Relaxed point defects in CaTa4O11 (P6322)

Each is one defect in a periodic cell, named by the atoms that it adds and removes. Nearby atoms may have rearranged, and its site needn't be the most stable one. Unless it was free, the lattice is the bulk crystal's, which may come from another functional.

Cr in place of one Ta atom (Ca6CrO66Ta23, charge -3, atomic moments summing to 1.9 μB), loosely relaxed in r2SCAN:
96
Lattice="9.3324 5.388 0 0 10.7761 0 0 0 12.2868" pbc="T T T"
Ta 1.094 1.903 0.016
Ta 4.233 3.365 0.007
Ta 0.928 5.394 0.001
Ta 6.998 5.392 0.002
O 2.38 6.723 0.03
O 8.445 6.807 0.011
O 5.432 9.326 0.021
O 1.209 10.778 0.003
Cr 4.147 10.78 0.001
O 7.714 10.776 0.002
Ta 7.329 12.733 0.008
O 3.069 9.084 0.342
O 0.019 3.611 0.432
O 6.192 3.596 0.503
O 1.493 1.992 1.948
O 0.616 5.676 1.92
O 6.824 5.7 1.941
O 4.611 7.422 1.923
O 0.994 8.46 1.908
O 7.224 8.469 1.938
O 3.845 11.071 1.943
O 7.736 12.784 1.936
O 4.083 3.11 1.951
Ca 6.205 3.588 3.049
Ca 3.134 9.018 2.986
Ta 3.153 12.478 2.996
Ca 0.027 3.582 3.057
Ta 0.024 7.199 3.071
Ta 6.229 7.204 3.066
O 2.111 3.05 4.232
O 5.629 5.681 4.227
O 1.604 7.445 4.229
O 7.818 7.42 4.226
O 5.199 8.452 4.232
O 2.51 11.042 4.212
O 8.765 11.06 4.229
O 4.719 12.798 4.225
O 8.329 13.842 4.215
O 0.004 3.592 5.732
O 6.224 14.362 5.713
O 3.116 8.981 5.751
O 0.752 1.308 6.139
Ta 2.016 3.459 6.103
O 3.897 4.058 6.14
O 1.588 5.391 6.14
Ta 5.365 5.391 6.14
O 7.77 5.387 6.147
O 3.888 6.707 6.143
O 0.765 9.447 6.142
O 6.997 9.444 6.14
Ta 2.235 10.778 6.141
O 4.697 10.777 6.148
Ta 8.466 10.779 6.143
O 6.99 12.095 6.136
Ta 5.103 12.713 6.129
Ta 8.223 14.233 6.136
Ta 2.011 7.332 6.18
Ta 8.223 7.329 6.151
Ta 5.108 8.85 6.155
O 3.113 12.57 6.529
O 0.004 7.182 6.554
O 6.224 7.188 6.565
O 1.604 3.335 8.05
O 5.204 13.099 8.048
O 5.63 5.091 8.057
O 2.11 7.726 8.052
O 8.327 7.705 8.073
O 4.722 8.747 8.057
O 2.513 10.503 8.07
O 8.758 10.49 8.055
O 7.821 14.124 8.056
Ta 0.027 3.576 9.212
Ca 0.027 7.191 9.229
Ca 6.203 7.181 9.232
Ta 6.229 14.351 9.218
Ta 3.155 9.071 9.289
Ca 3.135 12.525 9.303
O 6.818 5.072 10.346
O 4.081 7.658 10.328
O 1.494 8.784 10.336
O 7.732 8.774 10.348
O 3.845 10.48 10.34
O 7.223 13.081 10.343
O 0.991 2.307 10.369
O 4.611 3.338 10.359
O 0.613 5.091 10.369
O 0.019 7.169 11.845
O 6.195 7.185 11.785
O 3.069 12.477 11.941
O 2.382 4.061 12.259
O 4.726 5.387 12.281
Ta 4.234 7.426 12.275
Ta 7.333 8.824 12.27
Ta 1.092 8.882 12.265
O 5.441 12.221 12.267
O 8.442 14.739 12.264

Cr in place of one Ta atom (Ca6CrO66Ta23, charge -2, atomic moments summing to 2.7 μB), relaxed in r2SCAN:
96
Lattice="9.3324 5.388 0 0 10.7761 0 0 0 12.2868" pbc="T T T"
Ta 1.087 1.883 0.025
Ta 4.222 3.361 0.014
Ta 0.907 5.382 0.007
O 4.724 5.386 0.009
Ta 6.994 5.382 0.008
O 2.368 6.727 0.029
O 8.447 6.788 0.022
O 5.441 9.33 0.029
O 1.216 10.764 0.008
Cr 4.147 10.773 0.006
O 7.745 10.77 0.009
Ta 7.327 12.729 0.012
O 0.021 3.595 0.444
O 3.07 9.074 0.359
O 6.188 3.591 0.506
O 1.496 1.985 1.948
O 0.625 5.681 1.931
O 6.823 5.693 1.947
O 4.616 7.421 1.931
O 0.996 8.454 1.915
O 7.228 8.452 1.945
O 7.745 12.783 1.942
O 4.082 3.105 1.961
O 3.838 11.074 1.95
Ca 3.135 9.019 2.985
Ta 3.161 12.484 3.005
Ca 0.031 3.573 3.066
Ca 6.21 3.586 3.058
Ta 0.023 7.184 3.077
Ta 6.219 7.197 3.072
O 2.108 3.035 4.24
O 5.639 5.679 4.238
O 1.595 7.448 4.242
O 7.819 7.424 4.241
O 5.209 8.446 4.24
O 2.522 11.038 4.231
O 8.762 11.059 4.236
O 4.721 12.794 4.232
O 8.325 13.833 4.231
O 0.002 3.584 5.736
O 6.227 14.358 5.728
O 3.115 8.976 5.764
O 0.758 1.309 6.147
Ta 2.011 3.447 6.113
O 3.894 4.05 6.146
O 7.788 5.384 6.149
O 4.696 10.771 6.15
O 6.992 12.09 6.145
Ta 5.105 12.706 6.136
Ta 8.224 14.229 6.145
O 1.581 5.382 6.152
Ta 5.355 5.383 6.15
O 3.888 6.704 6.152
Ta 2.009 7.323 6.186
Ta 8.22 7.322 6.153
Ta 5.107 8.842 6.164
O 0.764 9.448 6.153
O 7 9.437 6.155
Ta 2.237 10.772 6.15
Ta 8.466 10.772 6.151
O 3.115 12.562 6.535
O 0.002 7.179 6.563
O 6.227 7.18 6.571
O 1.598 3.316 8.058
O 5.639 5.084 8.062
O 2.11 7.733 8.058
O 8.325 7.708 8.07
O 4.724 8.748 8.067
O 2.523 10.503 8.069
O 8.762 10.479 8.065
O 5.207 13.094 8.06
O 7.82 14.119 8.057
Ta 0.025 3.578 9.223
Ca 0.032 7.19 9.231
Ca 6.211 7.175 9.241
Ta 6.221 14.343 9.226
Ta 3.162 9.058 9.294
Ca 3.135 12.523 9.313
O 4.084 7.659 10.336
O 1.5 8.777 10.349
O 3.837 10.469 10.349
O 7.226 13.083 10.349
O 0.995 2.306 10.386
O 4.616 3.346 10.369
O 0.623 5.081 10.37
O 6.821 5.068 10.355
O 7.745 8.758 10.359
O 0.018 7.167 11.848
O 6.193 7.177 11.794
O 3.067 12.476 11.942
O 2.381 4.067 12.272
Ta 4.225 7.409 12.282
Ta 7.328 8.818 12.284
Ta 1.095 8.862 12.274
O 5.445 12.208 12.272
O 8.445 14.736 12.276

Cr in place of one Ta atom (Ca6CrO66Ta23, charge +2, atomic moments summing to 0.9 μB), loosely relaxed in r2SCAN:
96
Lattice="9.3324 5.388 0 0 10.7761 0 0 0 12.2868" pbc="T T T"
Ta 4.176 7.294 0.022
Ta 7.423 8.793 0.012
Ta 1.101 8.903 0.006
O 1.266 10.764 0.011
Cr 4.343 10.798 0.004
O 8.448 14.755 0.002
O 5.492 9.609 0.1
O 0.045 3.566 0.412
O 3.06 8.91 0.398
O 6.185 14.313 0.413
O 3.723 11.033 1.571
O 1.503 2.011 1.901
O 4.133 2.966 1.88
O 0.56 5.671 1.912
O 6.785 5.676 1.918
O 4.635 7.442 1.903
O 0.978 8.426 1.902
O 7.222 8.471 1.919
O 7.714 12.788 1.926
Ca 3.108 8.925 3.024
Ta 3.07 1.843 3.095
Ta 6.228 7.181 3.093
Ca 9.32 8.992 3.101
Ta 9.31 12.569 3.071
Ca 6.226 14.358 3.094
O 2.139 3.071 4.192
O 5.632 5.682 4.231
O 1.615 7.413 4.214
O 7.827 7.415 4.215
O 5.209 8.435 4.227
O 2.599 11.035 4.158
O 8.753 11.076 4.232
O 4.705 12.802 4.212
O 8.353 13.842 4.237
O 0.015 3.583 5.692
O 3.136 8.969 5.736
O 6.246 14.38 5.727
O 0.84 1.343 6.108
O 3.871 4.045 6.122
O 1.564 5.384 6.144
Ta 5.308 5.387 6.138
O 7.889 5.391 6.136
Ta 1.984 7.325 6.102
Ta 8.251 7.304 6.131
Ta 5.137 8.838 6.147
O 7.002 9.446 6.138
Ta 2.328 10.776 6.143
O 4.663 10.775 6.141
Ta 8.462 10.777 6.144
O 6.994 12.088 6.144
Ta 5.135 12.719 6.131
Ta 8.259 14.26 6.146
Ta 1.985 3.446 6.178
O 3.862 6.708 6.16
O 0.841 9.435 6.177
O 6.241 7.167 6.549
O 0.018 7.191 6.591
O 3.138 12.575 6.564
O 5.638 5.094 8.046
O 8.344 7.708 8.044
O 1.611 3.358 8.072
O 2.144 7.703 8.093
O 4.712 8.745 8.072
O 2.601 10.514 8.132
O 8.747 10.471 8.055
O 5.218 13.12 8.052
O 7.835 14.142 8.064
Ca 3.104 1.852 9.244
Ca 6.22 7.193 9.186
Ta 3.077 8.928 9.186
Ta 9.309 8.972 9.211
Ca 9.322 12.556 9.186
Ta 6.234 14.374 9.182
O 0.96 2.326 10.381
O 4.642 3.327 10.37
O 0.558 5.089 10.371
O 6.773 5.108 10.37
O 4.139 7.807 10.413
O 1.512 8.759 10.38
O 7.707 8.754 10.361
O 7.223 13.087 10.362
O 3.727 10.54 10.726
O 3.029 1.863 11.879
O 0.041 7.2 11.866
O 6.155 7.267 11.91
O 5.436 12.089 12.2
Ta 1.074 1.839 12.279
Ta 4.228 3.425 12.258
O 2.407 4.203 12.273
Ta 0.788 5.383 12.284
O 4.728 5.369 12.284
Ta 6.998 5.392 12.285
O 2.378 6.547 12.281
O 8.434 6.788 12.27
O 7.788 10.78 12.283
Ta 7.424 12.774 12.27

Cr in place of one Ta atom (Ca6CrO66Ta23, charge +1), loosely relaxed in r2SCAN:
96
Lattice="9.3324 5.388 0 0 10.7761 0 0 0 12.2868" pbc="T T T"
Ta 0.837 5.369 -0.001
O 2.333 6.641 0.004
Ta 4.131 7.281 0.014
Ta 7.414 8.795 0.007
Ta 1.125 8.901 0.002
O 1.236 10.774 0.013
O 8.442 14.751 0.001
O 5.512 9.644 0.1
O 0.012 3.566 0.448
O 3.099 9.013 0.375
O 6.167 14.329 0.412
O 3.759 11.071 1.643
O 1.502 1.99 1.921
O 4.12 3 1.898
O 0.58 5.678 1.917
O 6.775 5.687 1.918
O 4.602 7.442 1.905
O 0.993 8.441 1.907
O 7.194 8.48 1.927
O 7.719 12.794 1.932
Ca 3.108 8.953 2.995
Ta 3.091 1.807 3.071
Ta 6.207 7.193 3.077
Ca 9.322 8.983 3.082
Ta 9.323 12.573 3.066
Ca 6.22 14.364 3.075
O 2.141 3.047 4.195
O 5.627 5.686 4.23
O 1.615 7.429 4.223
O 7.811 7.421 4.216
O 5.195 8.443 4.23
O 2.594 11.024 4.173
O 8.759 11.077 4.232
O 4.715 12.791 4.208
O 8.351 13.841 4.239
O 0.014 3.585 5.69
O 6.24 14.375 5.723
O 3.131 8.973 5.761
O 0.82 1.332 6.108
O 3.876 4.049 6.118
O 1.573 5.386 6.141
Ta 5.321 5.388 6.137
O 7.856 5.39 6.135
Ta 1.989 7.327 6.121
Ta 8.244 7.308 6.128
O 7.001 9.449 6.136
Ta 2.309 10.776 6.147
O 4.674 10.775 6.145
Ta 8.463 10.778 6.142
O 6.996 12.094 6.144
Ta 5.127 12.717 6.129
Ta 8.249 14.254 6.15
Ta 1.992 3.448 6.156
O 3.869 6.711 6.162
Ta 5.129 8.84 6.151
O 0.823 9.443 6.18
O 3.132 12.573 6.543
O 0.016 7.19 6.59
O 6.238 7.174 6.552
O 5.633 5.094 8.047
O 8.34 7.713 8.041
O 5.207 13.116 8.05
O 1.61 3.349 8.059
O 2.145 7.719 8.091
O 4.721 8.752 8.079
O 2.598 10.517 8.124
O 8.755 10.476 8.053
O 7.819 14.138 8.062
Ta 6.211 3.593 9.199
Ca 6.218 7.19 9.201
Ta 3.096 8.951 9.211
Ta 9.32 8.974 9.21
Ca 9.323 12.569 9.206
Ca 3.103 1.828 9.268
O 0.975 2.325 10.371
O 4.61 3.331 10.364
O 0.573 5.087 10.369
O 6.761 5.11 10.368
O 4.119 7.752 10.395
O 1.508 8.78 10.365
O 7.711 8.758 10.354
O 7.205 13.086 10.355
O 3.789 10.471 10.646
O 0.031 7.202 11.861
O 6.142 7.268 11.912
O 3.079 12.498 11.881
O 5.431 12.102 12.215
Ta 1.117 1.882 12.281
Ta 4.168 3.406 12.265
O 2.333 4.055 12.273
O 4.677 5.365 12.282
Ta 7.001 5.397 12.285
O 8.444 6.795 12.265
Cr 4.297 10.793 12.283
O 7.79 10.784 12.278
Ta 7.415 12.782 12.274

Cr in place of one Ta atom (Ca14CrO154Ta55, charge -1, atomic moments summing to 1.8 μB), loosely relaxed in r2SCAN:
224
Lattice="-6.2216 0 12.2868 -9.3324 -5.388 -12.2868 -3.1108 -16.1641 0" pbc="T T T"
O -10.955 -19.546 -10.356
O -11.863 -15.878 -10.369
O -11.438 -13.113 -10.376
Ca -12.452 -17.978 -9.222
Ta -12.453 -14.372 -9.222
Ca -9.344 -12.565 -9.226
Ta -9.352 -8.959 -9.212
O -13.987 -19.521 -8.066
O -10.332 -18.52 -8.082
O -13.046 -15.869 -8.067
O -10.862 -14.12 -8.062
O -9.928 -10.475 -8.058
O -7.748 -8.723 -8.063
O -10.364 -7.717 -8.053
O -6.779 -5.13 -8.094
O -12.46 -17.965 -6.593
O -9.351 -12.574 -6.564
O -6.229 -7.188 -6.551
O -12.459 -7.177 -6.545
Ta -13.572 -19.622 -6.152
Ta -10.462 -18.113 -6.197
O -8.58 -17.498 -6.164
O -10.886 -16.171 -6.159
O -8.575 -6.718 -6.152
Ta -7.104 -5.394 -6.163
O -8.572 -4.066 -6.186
Ta -13.336 -16.167 -6.15
O -8.586 -14.843 -6.143
Ta -10.466 -14.238 -6.146
Ta -13.571 -12.703 -6.145
Ta -7.357 -12.709 -6.145
O -11.694 -12.094 -6.147
Ta -10.224 -10.772 -6.148
O -7.774 -10.775 -6.146
O -11.686 -9.439 -6.137
Ta -7.353 -8.838 -6.149
Ta -10.464 -7.319 -6.127
O -10.875 -5.387 -6.142
O -12.459 -14.368 -5.73
O -9.345 -8.976 -5.718
O -6.236 -3.599 -5.747
O -10.875 -18.229 -4.256
O -13.465 -19.232 -4.237
O -13.038 -16.463 -4.239
O -6.834 -16.457 -4.234
O -10.369 -13.826 -4.23
O -13.971 -12.827 -4.226
O -7.767 -12.823 -4.231
O -9.936 -11.062 -4.23
O -13.445 -8.418 -4.212
O -7.246 -8.438 -4.228
O -10.857 -7.402 -4.217
O -4.64 -7.435 -4.221
O -6.82 -5.682 -4.243
O -13.004 -5.646 -4.191
O -4.154 -3.051 -4.239
Ta -12.442 -17.974 -3.09
Ca -12.459 -14.373 -3.065
Ca -6.259 -14.371 -3.063
Ta -9.361 -12.566 -3.07
Ca -9.353 -8.979 -3.069
Ta -6.239 -7.182 -3.07
Ca -6.248 -3.596 -3.087
Ta -3.149 -1.806 -3.073
Ca -15.555 -19.781 -2.994
Ta -12.431 -7.128 -3.007
O -11.44 -19.219 -1.923
O -14.054 -18.222 -1.931
O -11.873 -16.462 -1.931
O -5.679 -16.466 -1.921
O -14.558 -13.834 -1.909
O -8.374 -13.833 -1.922
O -10.961 -12.792 -1.917
O -4.736 -12.809 -1.923
O -14.97 -11.061 -1.917
O -8.763 -11.065 -1.92
O -11.439 -8.456 -1.932
O -5.226 -8.445 -1.913
O -14.066 -7.393 -1.934
O -7.829 -7.425 -1.916
O -5.657 -5.678 -1.916
O -2.145 -3.069 -1.931
O -4.746 -2.045 -1.918
O -11.81 -5.689 -1.813
O -6.29 -14.367 -0.453
O -15.596 -19.865 -0.37
O -12.46 -14.346 -0.417
O -15.566 -8.961 -0.442
O -9.344 -8.966 -0.412
O -3.109 -8.986 -0.412
O -6.249 -3.609 -0.413
Ta -17.571 -19.662 0.006
Ta -14.464 -18.208 -0.019
O -16.325 -17.532 -0.026
O -10.14 -17.508 0.007
O -14 -16.197 -0.012
Ta -11.62 -16.163 -0.01
O -7.813 -16.174 -0.001
Ta -5.407 -16.166 0
O -16.323 -14.882 0.001
O -10.117 -14.874 -0.009
O -4.002 -14.771 0.015
Ta -14.459 -14.291 0
Ta -8.269 -14.235 0.001
Ta -5.128 -12.749 0.003
Ta -11.362 -12.635 -0.002
O -7.016 -12.105 0.005
O -13.208 -12.031 0.007
Ta -14.692 -10.751 0.008
Ta -8.482 -10.773 0.002
O -4.691 -10.793 0
Ta -2.245 -10.804 -0.002
O -10.906 -10.729 0.004
O -13.224 -9.385 0.028
O -7.003 -9.449 0.004
Ta -5.114 -8.866 -0.003
Ta -11.349 -8.732 0.008
Ta -14.453 -7.289 -0.004
Ta -8.225 -7.325 0.009
Ta -1.995 -7.3 -0.001
O -10.139 -6.768 0.032
O -3.873 -6.704 -0.008
O -14.331 -5.39 -0.001
Cr -11.393 -5.392 -0.003
O -7.863 -5.392 0.011
Ta -5.338 -5.386 0.003
O -1.568 -5.369 0.007
O -3.893 -4.053 -0.002
O -10.14 -4.013 -0.034
Ta -8.239 -3.451 0.006
Ta -1.998 -3.409 0.001
Ta -5.148 -1.943 0.001
O -0.885 -1.397 -0.008
O -12.469 -17.972 0.415
O -15.552 -12.576 0.404
O -9.365 -12.567 0.425
O -3.128 -12.591 0.435
O -6.225 -7.183 0.412
O -12.482 -7.072 0.369
O -3.171 -1.804 0.449
O -11.809 -5.088 1.811
O -14.55 -18.485 1.927
O -11.877 -15.871 1.919
O -5.686 -15.873 1.925
O -14.057 -14.124 1.911
O -7.856 -14.132 1.919
O -11.458 -13.099 1.91
O -5.26 -13.102 1.93
O -14.984 -10.471 1.92
O -8.766 -10.479 1.924
O -10.944 -8.714 1.929
O -4.714 -8.731 1.913
O -14.583 -7.698 1.916
O -8.324 -7.722 1.93
O -5.651 -5.095 1.918
O -7.84 -3.354 1.927
O -1.62 -3.352 1.928
O -5.25 -2.332 1.926
Ta -15.536 -19.813 2.999
Ca -12.445 -7.16 2.995
Ca -12.462 -17.957 3.068
Ta -12.455 -14.363 3.062
Ta -6.258 -14.368 3.075
Ca -9.353 -12.564 3.072
Ta -9.345 -8.976 3.078
Ca -6.233 -7.183 3.074
Ta -6.234 -3.591 3.085
Ca -3.142 -1.801 3.081
O -13.042 -15.865 4.226
O -6.838 -15.873 4.249
O -10.863 -14.119 4.225
O -13.471 -13.109 4.225
O -7.262 -13.11 4.234
O -9.928 -10.479 4.237
O -7.754 -8.735 4.238
O -10.352 -7.714 4.234
O -4.13 -7.721 4.227
O -6.819 -5.099 4.238
O -10.854 -3.378 4.213
O -4.653 -3.336 4.248
O -7.243 -2.329 4.236
O -12.458 -17.961 5.715
O -9.35 -12.573 5.73
O -6.232 -7.183 5.727
Ta -13.34 -16.167 6.138
O -10.884 -16.163 6.142
Ta -10.468 -14.23 6.145
O -11.694 -12.105 6.145
O -5.469 -12.106 6.141
O -11.693 -9.452 6.148
O -5.47 -9.453 6.141
Ta -10.46 -7.323 6.149
O -10.875 -5.391 6.149
O -8.578 -4.058 6.145
Ta -10.464 -3.456 6.123
Ta -7.11 -16.158 6.162
O -8.583 -14.836 6.16
Ta -7.355 -12.712 6.156
Ta -10.228 -10.776 6.154
O -7.769 -10.778 6.159
Ta -7.349 -8.844 6.154
O -8.574 -6.716 6.156
Ta -7.112 -5.387 6.154
O -4.661 -5.382 6.162
Ta -4.238 -3.443 6.185
Ta -7.352 -1.931 6.152
O -5.469 -1.321 6.181
O -6.233 -14.365 6.548
O -12.464 -14.368 6.558
O -9.345 -8.981 6.572
O -6.237 -3.588 6.584
O -10.37 -13.833 8.06
O -7.757 -12.838 8.067
O -9.934 -11.074 8.065
O -7.239 -8.438 8.066
O -6.816 -5.68 8.068
O -7.769 -2.04 8.06
Ta -9.355 -12.587 9.223
Ca -9.343 -8.982 9.225
Ta -6.223 -7.18 9.227
Ca -6.227 -3.577 9.22
O -8.365 -13.853 10.376
O -8.759 -11.08 10.37
O -7.825 -7.427 10.372

Cr in place of one Ta atom (Ca14CrO154Ta55, atomic moments summing to 0.9 μB), loosely relaxed in r2SCAN:
224
Lattice="-6.2216 0 12.2868 -9.3324 -5.388 -12.2868 -3.1108 -16.1641 0" pbc="T T T"
O -10.957 -19.548 -10.363
O -11.874 -15.876 -10.37
O -11.443 -13.112 -10.377
Ca -12.476 -17.97 -9.232
Ta -12.455 -14.366 -9.223
Ca -9.346 -12.568 -9.222
Ta -9.363 -8.969 -9.211
O -13.994 -19.523 -8.066
O -10.314 -18.514 -8.1
O -13.051 -15.87 -8.07
O -10.866 -14.123 -8.062
O -9.937 -10.477 -8.054
O -7.753 -8.729 -8.066
O -6.754 -5.142 -8.139
O -10.373 -7.718 -8.048
O -12.451 -17.967 -6.609
O -9.353 -12.573 -6.564
O -6.229 -7.19 -6.567
O -12.456 -7.173 -6.525
Ta -13.566 -19.623 -6.159
Ta -10.467 -18.108 -6.167
O -8.584 -17.501 -6.17
Ta -13.339 -16.168 -6.158
O -10.883 -16.174 -6.158
Ta -7.356 -8.841 -6.152
O -8.57 -6.713 -6.162
Ta -7.088 -5.398 -6.172
O -8.561 -4.063 -6.211
O -8.589 -14.843 -6.142
Ta -10.466 -14.235 -6.147
Ta -13.571 -12.708 -6.143
Ta -7.359 -12.71 -6.144
O -11.697 -12.097 -6.146
Ta -10.23 -10.774 -6.143
O -7.779 -10.775 -6.145
O -11.694 -9.441 -6.13
Ta -10.457 -7.318 -6.129
O -10.874 -5.384 -6.135
O -6.233 -3.6 -5.764
O -12.459 -14.372 -5.731
O -9.347 -8.975 -5.717
O -10.861 -18.228 -4.255
O -6.822 -5.68 -4.259
O -13.452 -19.235 -4.243
O -13.03 -16.473 -4.245
O -6.837 -16.459 -4.234
O -10.372 -13.824 -4.23
O -13.972 -12.829 -4.227
O -7.772 -12.823 -4.23
O -9.941 -11.06 -4.228
O -13.428 -8.424 -4.193
O -7.248 -8.431 -4.232
O -10.855 -7.405 -4.211
O -4.645 -7.43 -4.226
O -4.159 -3.052 -4.242
O -12.978 -5.632 -4.145
Ta -12.454 -17.974 -3.086
Ca -12.46 -14.377 -3.066
Ca -6.268 -14.369 -3.065
Ta -9.368 -12.565 -3.07
Ca -9.352 -8.971 -3.068
Ta -6.237 -7.183 -3.073
Ca -6.241 -3.603 -3.088
Ta -3.153 -1.803 -3.072
Ca -15.58 -19.745 -3.008
Ta -12.464 -7.178 -3.046
O -11.452 -19.237 -1.929
O -14.065 -18.218 -1.943
O -11.879 -16.472 -1.93
O -5.69 -16.464 -1.916
O -14.56 -13.836 -1.909
O -8.378 -13.827 -1.918
O -10.966 -12.799 -1.916
O -4.75 -12.806 -1.921
O -14.972 -11.063 -1.917
O -8.777 -11.055 -1.918
O -11.431 -8.409 -1.906
O -5.234 -8.441 -1.915
O -14.064 -7.384 -1.924
O -7.838 -7.419 -1.918
O -5.663 -5.674 -1.919
O -2.149 -3.066 -1.929
O -4.751 -2.047 -1.918
O -11.782 -5.699 -1.697
O -15.614 -19.842 -0.395
O -12.466 -14.357 -0.417
O -6.305 -14.364 -0.442
O -15.565 -8.958 -0.442
O -3.116 -8.981 -0.416
O -9.358 -8.945 -0.393
O -6.248 -3.608 -0.415
O -10.159 -4.047 -0.069
Ta -17.583 -19.659 -0.001
Ta -14.487 -18.193 -0.03
O -16.335 -17.514 -0.022
O -10.157 -17.529 0.013
O -14.007 -16.201 -0.009
Ta -11.632 -16.175 -0.003
O -7.827 -16.177 0.001
Ta -5.416 -16.163 0.004
O -16.331 -14.875 0
O -10.128 -14.884 -0.008
O -4.013 -14.771 0.017
Ta -14.464 -14.286 0.002
Ta -8.287 -14.236 0.002
Ta -5.141 -12.747 0.002
Ta -11.373 -12.649 -0.003
O -7.021 -12.088 0.007
O -13.219 -12.045 0.009
Ta -14.706 -10.756 0.008
Ta -8.494 -10.768 0
O -4.703 -10.788 0.002
Ta -2.258 -10.795 -0.002
O -10.912 -10.734 0
O -13.228 -9.41 0.028
O -7.022 -9.426 -0.002
Ta -5.115 -8.869 -0.003
Ta -11.37 -8.757 0.026
Ta -14.46 -7.281 0.006
Ta -8.199 -7.33 0.01
Ta -1.993 -7.3 -0.003
O -3.869 -6.699 -0.01
O -14.34 -5.386 0
Cr -11.357 -5.397 -0.001
O -7.869 -5.391 0.008
Ta -5.322 -5.384 -0.001
O -1.56 -5.368 0.004
O -3.89 -4.05 -0.005
Ta -8.217 -3.451 -0.004
Ta -1.993 -3.405 0.002
Ta -5.146 -1.939 0.001
O -0.894 -1.396 -0.004
O -10.154 -6.733 0.066
O -12.484 -17.999 0.394
O -15.556 -12.579 0.411
O -9.374 -12.567 0.422
O -3.139 -12.587 0.435
O -6.223 -7.18 0.408
O -12.495 -7.091 0.395
O -3.175 -1.803 0.453
O -11.782 -5.075 1.699
O -14.545 -18.526 1.904
O -11.89 -15.887 1.918
O -5.701 -15.874 1.931
O -14.06 -14.13 1.912
O -7.866 -14.129 1.92
O -11.46 -13.111 1.909
O -5.272 -13.1 1.933
O -14.99 -10.473 1.922
O -8.768 -10.475 1.923
O -10.95 -8.719 1.934
O -4.719 -8.724 1.909
O -14.597 -7.699 1.92
O -8.334 -7.708 1.929
O -5.657 -5.094 1.91
O -7.851 -3.363 1.927
O -1.628 -3.355 1.931
O -5.256 -2.335 1.927
Ta -15.57 -19.767 3.038
Ca -12.462 -7.196 3.005
Ca -12.462 -17.962 3.074
Ta -12.46 -14.367 3.065
Ta -6.268 -14.365 3.074
Ca -9.361 -12.565 3.073
Ta -9.34 -8.978 3.082
Ca -6.232 -7.179 3.082
Ta -6.247 -3.593 3.076
Ca -3.14 -1.796 3.076
O -13.044 -15.871 4.227
O -10.866 -14.123 4.227
O -13.473 -13.116 4.226
O -7.269 -13.115 4.24
O -9.928 -10.479 4.237
O -7.75 -8.737 4.234
O -10.352 -7.714 4.23
O -4.134 -7.723 4.228
O -6.807 -5.094 4.241
O -10.854 -3.371 4.206
O -4.643 -3.337 4.248
O -7.233 -2.329 4.241
O -6.841 -15.87 4.268
O -12.454 -17.961 5.717
O -9.352 -12.574 5.733
O -6.233 -7.185 5.727
Ta -13.343 -16.166 6.138
O -10.876 -16.165 6.144
Ta -10.467 -14.233 6.146
O -11.7 -12.103 6.142
O -5.465 -12.111 6.138
O -11.695 -9.451 6.147
O -5.47 -9.454 6.143
Ta -10.457 -7.323 6.142
O -10.881 -5.391 6.138
O -8.573 -4.058 6.144
Ta -10.457 -3.454 6.123
Ta -7.098 -16.152 6.173
O -8.578 -14.836 6.179
Ta -7.357 -12.71 6.161
Ta -10.234 -10.777 6.152
O -7.766 -10.779 6.159
Ta -7.348 -8.844 6.155
O -8.575 -6.715 6.152
Ta -7.108 -5.388 6.159
O -4.663 -5.382 6.161
Ta -4.244 -3.448 6.154
Ta -7.346 -1.927 6.159
O -5.456 -1.323 6.206
O -12.464 -14.37 6.558
O -6.229 -14.362 6.566
O -9.346 -8.981 6.568
O -6.228 -3.586 6.598
O -10.38 -13.828 8.061
O -7.762 -12.828 8.073
O -9.94 -11.068 8.063
O -7.241 -8.439 8.064
O -6.819 -5.68 8.069
O -7.774 -2.041 8.062
Ta -9.372 -12.58 9.222
Ca -9.345 -8.979 9.221
Ta -6.223 -7.183 9.227
Ca -6.248 -3.584 9.232
O -8.384 -13.849 10.373
O -8.774 -11.077 10.371
O -7.826 -7.428 10.371
